Relaxed structures from a DFT study of SiH4 adsorbed on amorphous Si3N4 with 4.3 NH2 and 4.3 NH per nm²

They can include metastable forms and reference structures, such as a clean host or a free molecule. Learned potentials proposed many of the starting structures, and made any amorphous part.

A slab (H32N46Si32), relaxed in r2SCAN+rVV10 with the first 39 atoms held:
110
Lattice="10.7284 0 0 0.5929 10.8538 0 0 0 26" pbc="T T F"
H 2.188 4.547 5
H 5.754 2.33 5.18
H 10.494 4.261 5.169
H 3.997 7.335 5.398
H 6.981 8.052 5.417
H 3.483 2.948 5.589
H 6.258 10.457 5.727
H 5.228 4.859 5.786
Si 1.007 4.577 5.898
H 1.956 8.568 6.009
H 10.335 1.802 6.179
N 3.734 6.919 6.282
Si 5.192 1.868 6.478
N 3.711 2.662 6.536
N 8.811 6.255 6.483
H 2.967 10.382 6.474
N 5.474 0.144 6.553
H 8.732 0.884 6.606
H 11.187 8.916 6.608
N 0.959 6.191 6.706
Si 7.428 7.49 6.714
N 8.138 0.096 6.828
Si 4.791 5.75 6.882
Si 2.231 7.385 6.867
N 10.335 8.554 7.019
N 1.193 3.546 7.276
Si 10.277 6.88 7.401
N 3.258 10.443 7.433
Si 10.619 2.415 7.501
N 6.178 6.616 7.522
Si 6.697 0.455 7.707
N 6.376 2.136 7.84
Si 2.889 3.427 7.774
Si 9.291 9.658 7.783
Si 8.696 4.95 7.914
N 7.897 8.588 7.904
N 9.094 3.269 7.985
N 3.942 4.813 8.137
N 2.371 7.853 8.543
Si 2.261 0.795 8.616
N 0.539 1.137 8.56
Si 3.486 9.261 8.629
Si 7.496 3.03 8.837
N 9.802 5.961 8.787
N 7.275 4.741 8.892
N 3.074 2.262 8.998
N 4.981 8.628 9.001
Si 6.64 8.917 9.041
Si 6.425 6.201 9.215
N 7.103 10.531 9.344
N 9.646 10.52 9.315
Si 3.921 5.097 9.823
N 3.426 10.56 9.807
Si 10.527 0.266 9.897
Si 1.964 7.071 10.103
N 7.039 7.589 10.1
N 5.012 6.286 10.242
N 2.298 5.348 10.279
Si 10.035 5.743 10.448
N 7.788 2.458 10.457
Si 8.425 10.338 10.51
Si 3.656 2.45 10.621
N 4.64 3.791 10.591
Si 4.701 7.945 10.616
N 0.965 9.68 10.611
N 10.525 4.109 10.82
N 11.109 7.053 10.761
N 3.034 7.996 11.142
N 4.741 1.269 11.239
N 10.485 1.355 11.269
Si 9.433 2.77 11.272
Si 4.378 10.706 11.262
Si 1.458 4.259 11.386
Si 10.637 8.576 11.425
N 8.96 8.863 11.374
Si 6.45 1.775 11.54
H 5.09 4.018 11.472
N 8.728 6.022 11.515
Si 7.919 7.509 11.547
N 2.228 2.703 11.585
N 5.263 9.278 11.588
Si 2.145 9.368 11.84
N 7.385 0.39 11.898
Si 1.273 1.402 12.226
H 8.578 5.319 12.231
N 2.944 10.834 12.315
H 5.755 9.114 12.46
H 7.847 10.669 12.719
N 6.19 2.866 12.831
N 9.003 3.193 12.905
H 4.358 5.748 12.944
N 0.86 8.813 12.877
N 1.542 4.98 12.963
H 1.123 5.898 13.039
N 7.042 7.64 13.04
H 6.917 3.458 13.202
H 6.423 6.874 13.28
H 8.557 2.432 13.406
H 5.396 2.743 13.439
H 9.851 3.408 13.422
H 0.971 8.152 13.632
H 1.208 4.381 13.71
N 0.79 1.845 13.831
H 7.631 7.83 13.842
H 10.759 1.275 14.189
Si 4.084 5.376 14.347
H 1.557 1.776 14.491
H 3.712 3.95 14.506
H 3.106 6.279 14.996
H 5.378 5.548 15.083

A slab (H32N46Si32), relaxed in r2SCAN+rVV10 with the first 39 atoms held:
110
Lattice="10.7284 0 0 0.5929 10.8538 0 0 0 26" pbc="T T F"
H 2.188 4.547 5
H 5.754 2.33 5.18
H 10.494 4.261 5.169
H 3.997 7.335 5.398
H 6.981 8.052 5.417
H 3.483 2.948 5.589
H 6.258 10.457 5.727
H 5.228 4.859 5.786
Si 1.007 4.577 5.898
H 1.956 8.568 6.009
H 10.335 1.802 6.179
N 3.734 6.919 6.282
Si 5.192 1.868 6.478
N 3.711 2.662 6.536
N 8.811 6.255 6.483
H 2.967 10.382 6.474
N 5.474 0.144 6.553
H 8.732 0.884 6.606
H 11.187 8.916 6.608
N 0.959 6.191 6.706
Si 7.428 7.49 6.714
N 8.138 0.096 6.828
Si 4.791 5.75 6.882
Si 2.231 7.385 6.867
N 10.335 8.554 7.019
N 1.193 3.546 7.276
Si 10.277 6.88 7.401
N 3.258 10.443 7.433
Si 10.619 2.415 7.501
N 6.178 6.616 7.522
Si 6.697 0.455 7.707
N 6.376 2.136 7.84
Si 2.889 3.427 7.774
Si 9.291 9.658 7.783
Si 8.696 4.95 7.914
N 7.897 8.588 7.904
N 9.094 3.269 7.985
N 3.942 4.813 8.137
N 2.371 7.853 8.543
Si 2.261 0.795 8.616
N 0.539 1.137 8.561
Si 3.486 9.261 8.629
Si 7.496 3.03 8.837
N 9.802 5.961 8.787
N 7.275 4.741 8.892
N 3.075 2.262 8.998
N 4.981 8.628 9
Si 6.639 8.917 9.041
Si 6.425 6.201 9.215
N 7.103 10.531 9.344
N 9.646 10.52 9.315
Si 3.921 5.097 9.823
N 3.426 10.559 9.807
Si 10.527 0.266 9.897
Si 1.964 7.071 10.103
N 7.038 7.589 10.1
N 5.012 6.286 10.242
N 2.298 5.348 10.278
Si 10.035 5.743 10.448
N 7.788 2.458 10.457
Si 8.425 10.338 10.51
Si 3.657 2.45 10.62
N 4.64 3.791 10.591
Si 4.702 7.945 10.616
N 0.965 9.68 10.611
N 10.525 4.109 10.821
N 11.109 7.053 10.762
N 3.034 7.996 11.142
N 4.741 1.269 11.238
N 10.485 1.355 11.269
Si 9.433 2.77 11.272
Si 4.378 10.706 11.262
Si 1.459 4.259 11.385
Si 10.637 8.576 11.425
N 8.96 8.864 11.374
Si 6.449 1.775 11.54
H 5.089 4.019 11.473
N 8.726 6.022 11.514
Si 7.919 7.51 11.546
N 2.228 2.704 11.584
N 5.263 9.278 11.588
Si 2.145 9.369 11.84
N 7.385 0.39 11.898
Si 1.274 1.403 12.226
H 8.578 5.321 12.231
N 2.943 10.834 12.315
H 5.757 9.113 12.459
H 7.846 10.67 12.719
N 6.189 2.866 12.831
N 9.004 3.19 12.906
H 4.364 5.755 12.948
N 0.861 8.813 12.877
N 1.545 4.98 12.962
H 1.13 5.9 13.04
N 7.045 7.644 13.041
H 6.918 3.455 13.203
H 6.43 6.876 13.287
H 8.558 2.427 13.405
H 5.397 2.74 13.44
H 9.851 3.404 13.424
H 0.972 8.151 13.631
H 1.211 4.382 13.71
N 0.795 1.851 13.831
H 7.633 7.844 13.84
H 10.772 1.279 14.198
Si 4.09 5.388 14.352
H 1.568 1.792 14.485
H 3.721 3.962 14.514
H 3.107 6.288 14.996
H 5.38 5.566 15.096

A slab (H32N46Si32), relaxed in r2SCAN+rVV10 with the first 39 atoms held:
110
Lattice="10.7284 0 0 0.5929 10.8538 0 0 0 26" pbc="T T F"
H 2.188 4.547 5
H 5.754 2.33 5.18
H 10.494 4.261 5.169
H 3.997 7.335 5.398
H 6.981 8.052 5.417
H 3.483 2.948 5.589
H 6.258 10.457 5.727
H 5.228 4.859 5.786
Si 1.007 4.577 5.898
H 1.956 8.568 6.009
H 10.335 1.802 6.179
N 3.734 6.919 6.282
Si 5.192 1.868 6.478
N 3.711 2.662 6.536
N 8.811 6.255 6.483
H 2.967 10.382 6.474
N 5.474 0.144 6.553
H 8.732 0.884 6.606
H 11.187 8.916 6.608
N 0.959 6.191 6.706
Si 7.428 7.49 6.714
N 8.138 0.096 6.828
Si 4.791 5.75 6.882
Si 2.231 7.385 6.867
N 10.335 8.554 7.019
N 1.193 3.546 7.276
Si 10.277 6.88 7.401
N 3.258 10.443 7.433
Si 10.619 2.415 7.501
N 6.178 6.616 7.522
Si 6.697 0.455 7.707
N 6.376 2.136 7.84
Si 2.889 3.427 7.774
Si 9.291 9.658 7.783
Si 8.696 4.95 7.914
N 7.897 8.588 7.904
N 9.094 3.269 7.985
N 3.942 4.813 8.137
N 2.371 7.853 8.543
Si 2.261 0.795 8.616
N 0.539 1.137 8.561
Si 3.486 9.261 8.629
Si 7.496 3.03 8.837
N 9.802 5.961 8.787
N 7.274 4.741 8.892
N 3.075 2.262 8.998
N 4.981 8.628 9.001
Si 6.639 8.917 9.041
Si 6.425 6.201 9.216
N 7.103 10.531 9.344
N 9.646 10.521 9.315
Si 3.921 5.097 9.822
N 3.426 10.559 9.807
Si 10.527 0.266 9.897
Si 1.964 7.072 10.103
N 7.038 7.59 10.1
N 5.012 6.286 10.241
N 2.298 5.348 10.278
Si 10.035 5.743 10.448
N 7.788 2.459 10.457
Si 8.425 10.339 10.51
Si 3.657 2.45 10.62
N 4.64 3.792 10.591
Si 4.702 7.945 10.617
N 0.965 9.68 10.611
N 10.525 4.11 10.822
N 11.109 7.053 10.762
N 3.034 7.996 11.142
N 4.741 1.269 11.238
N 10.485 1.355 11.269
Si 9.433 2.77 11.273
Si 4.378 10.706 11.262
Si 1.459 4.259 11.385
Si 10.637 8.577 11.425
N 8.96 8.864 11.373
Si 6.449 1.775 11.54
H 5.09 4.019 11.472
N 8.726 6.022 11.514
Si 7.92 7.51 11.547
N 2.228 2.704 11.584
N 5.263 9.278 11.588
Si 2.145 9.369 11.84
N 7.385 0.391 11.898
Si 1.274 1.403 12.226
H 8.579 5.321 12.232
N 2.943 10.835 12.315
H 5.758 9.114 12.459
H 7.846 10.67 12.718
N 6.189 2.866 12.832
N 9.003 3.192 12.906
H 4.364 5.76 12.944
N 0.861 8.815 12.877
N 1.547 4.981 12.962
H 1.133 5.902 13.039
N 7.048 7.647 13.042
H 6.917 3.457 13.203
H 6.44 6.877 13.296
H 8.558 2.429 13.406
H 5.393 2.745 13.436
H 9.851 3.407 13.423
H 0.972 8.153 13.632
H 1.216 4.385 13.712
N 0.795 1.851 13.831
H 7.637 7.858 13.838
H 10.771 1.279 14.198
Si 4.091 5.401 14.35
H 1.567 1.793 14.486
H 3.726 3.975 14.522
H 3.106 6.303 14.987
H 5.381 5.589 15.091

A slab (H28N46Si31), relaxed in r2SCAN+rVV10 with the first 39 atoms held:
105
Lattice="10.7284 0 0 0.5929 10.8538 0 0 0 26" pbc="T T F"
H 2.188 4.547 5
H 5.754 2.33 5.18
H 10.494 4.261 5.169
H 3.997 7.335 5.398
H 6.981 8.052 5.417
H 3.483 2.948 5.589
H 6.258 10.457 5.727
H 5.228 4.859 5.786
Si 1.007 4.577 5.898
H 1.956 8.568 6.009
H 10.335 1.802 6.179
N 3.734 6.919 6.282
Si 5.192 1.868 6.478
N 3.711 2.662 6.536
N 8.811 6.255 6.483
H 2.967 10.382 6.474
N 5.474 0.144 6.553
H 8.732 0.884 6.606
H 11.187 8.916 6.608
N 0.959 6.191 6.706
Si 7.428 7.49 6.714
N 8.138 0.096 6.828
Si 4.791 5.75 6.882
Si 2.231 7.385 6.867
N 10.335 8.554 7.019
N 1.193 3.546 7.276
Si 10.277 6.88 7.401
N 3.258 10.443 7.433
Si 10.619 2.415 7.501
N 6.178 6.616 7.522
Si 6.697 0.455 7.707
N 6.376 2.136 7.84
Si 2.889 3.427 7.774
Si 9.291 9.658 7.783
Si 8.696 4.95 7.914
N 7.897 8.588 7.904
N 9.094 3.269 7.985
N 3.942 4.813 8.137
N 2.371 7.853 8.543
Si 2.261 0.795 8.616
N 0.538 1.137 8.561
Si 3.485 9.261 8.629
Si 7.496 3.029 8.838
N 9.803 5.96 8.787
N 7.274 4.741 8.892
N 3.076 2.261 8.997
N 4.979 8.626 8.999
Si 6.638 8.917 9.039
Si 6.423 6.2 9.215
N 7.101 10.531 9.343
N 9.644 10.52 9.315
Si 3.916 5.099 9.822
N 3.425 10.559 9.807
Si 10.524 0.268 9.897
Si 1.962 7.069 10.101
N 7.037 7.589 10.098
N 5.012 6.284 10.248
N 2.291 5.347 10.266
Si 10.04 5.742 10.449
N 7.787 2.46 10.459
Si 8.423 10.338 10.51
Si 3.652 2.448 10.621
N 4.631 3.794 10.597
Si 4.699 7.945 10.615
N 0.963 9.683 10.611
N 10.531 4.113 10.83
N 11.109 7.056 10.76
N 3.033 7.995 11.141
N 4.741 1.269 11.238
N 10.479 1.356 11.269
Si 9.434 2.775 11.274
Si 4.378 10.706 11.261
Si 1.469 4.262 11.397
Si 10.636 8.577 11.423
N 8.958 8.864 11.374
Si 6.448 1.775 11.542
H 5.08 4.028 11.475
N 8.729 6.024 11.513
Si 7.919 7.508 11.541
N 2.223 2.694 11.581
N 5.262 9.278 11.586
Si 2.144 9.368 11.838
N 7.384 0.39 11.898
Si 1.268 1.397 12.225
H 8.585 5.322 12.231
N 2.944 10.832 12.316
H 5.765 9.121 12.452
H 7.845 10.67 12.718
N 6.194 2.852 12.845
N 9.004 3.204 12.907
N 0.859 8.815 12.876
N 1.612 4.976 12.957
N 7.036 7.639 13.034
H 1.283 5.923 13.073
H 6.902 3.481 13.186
H 6.386 6.893 13.249
H 8.558 2.45 13.418
H 5.353 2.807 13.394
H 9.85 3.437 13.419
H 0.966 8.147 13.626
H 1.367 4.396 13.748
N 0.781 1.822 13.833
H 7.627 7.789 13.842
H 10.721 1.277 14.163
H 1.533 1.701 14.501
